Relaxed structures: P-3m1 Ta2C(0001) on P4/mmm MnIr(101)

3 cells of Ta2C(0001) on 1 of MnIr(101), with [01-10] along [1-1-1]; the film is strained by +1.5% and −3.0% in the plane and +0.7% along its normal. The learned potential PET-MAD placed the film on the substrate, for up to three pairs of terminations. DFT then relaxed up to 6 Å on each side of the interface, with the rest of the substrate held and the rest of the film rigid, and the same atoms of each slab alone.

The interface (9 C, 12 Ir, 12 Mn and 18 Ta atoms), relaxed in r2SCAN+rVV10:
51
Lattice="5.2759 0 0 2.454 4.6704 0 0 0 40.32" pbc="T T F"
Mn 0.675 0.408 7.315
Ir 3.313 0.408 7.315
Ir 1.902 2.743 7.315
Mn 4.54 2.743 7.315
Mn 2.086 1.26 9.489
Ir 4.724 1.26 9.489
Ir 3.313 3.596 9.489
Mn 5.951 3.596 9.489
Mn 3.497 2.113 11.663
Ir 6.135 2.113 11.663
Ir 4.724 4.448 11.663
Mn 7.362 4.448 11.663
Mn 1.057 0.632 13.827
Ir 3.699 0.635 13.824
Ir 2.275 2.967 13.832
Mn 4.911 2.981 13.827
Mn 2.478 1.439 16.013
Ir 5.12 1.522 15.992
Ir 3.65 3.818 16.003
Mn 6.306 3.83 16.032
Mn 5.175 0.111 18.107
Mn 3.876 2.304 18.15
Ir 1.342 2.358 18.249
Ir 4.986 4.555 18.296
Ta 3.013 1.02 20.527
Ta 5.548 2.563 20.52
Ta 2.931 4.033 20.539
C 1.236 0.992 21.772
C 6.406 4.113 21.773
C 3.819 2.555 21.852
Ta 4.756 1.004 23.047
Ta 2.042 2.561 23.05
Ta 4.64 4.133 23.051
Ta 2.957 1.062 25.49
Ta 5.534 2.619 25.49
Ta 2.834 4.175 25.49
C 1.199 1.064 26.755
C 3.775 2.62 26.755
C 6.352 4.177 26.755
Ta 4.716 1.065 28.019
Ta 2.017 2.622 28.019
Ta 4.594 4.179 28.019
Ta 2.942 1.091 30.438
Ta 5.518 2.647 30.438
Ta 2.819 4.204 30.438
C 1.181 1.097 31.699
C 3.758 2.654 31.699
C 6.335 4.211 31.699
Ta 4.699 1.096 32.978
Ta 2 2.653 32.978
Ta 4.576 4.21 32.978

The strained slab of P-3m1 Ta2C(0001) alone (9 C and 18 Ta atoms), relaxed in r2SCAN+rVV10:
27
Lattice="5.2759 0 0 2.454 4.6704 0 0 0 25.6" pbc="T T F"
Ta 3.358 0.279 6.598
Ta 5.934 1.836 6.598
Ta 3.235 3.392 6.598
C 1.595 0.286 7.83
C 4.171 1.843 7.83
C 6.748 3.4 7.83
Ta 5.107 0.294 9.08
Ta 2.408 1.851 9.08
Ta 4.985 3.408 9.08
Ta 3.312 0.354 11.536
Ta 5.889 1.911 11.536
Ta 3.189 3.468 11.536
C 1.553 0.356 12.8
C 4.13 1.913 12.8
C 6.707 3.47 12.8
Ta 5.071 0.357 14.064
Ta 2.372 1.914 14.064
Ta 4.949 3.471 14.064
Ta 3.297 0.383 16.483
Ta 5.873 1.94 16.483
Ta 3.174 3.496 16.483
C 1.536 0.389 17.744
C 4.113 1.946 17.744
C 6.689 3.503 17.744
Ta 5.054 0.388 19.023
Ta 2.354 1.945 19.023
Ta 4.931 3.502 19.023
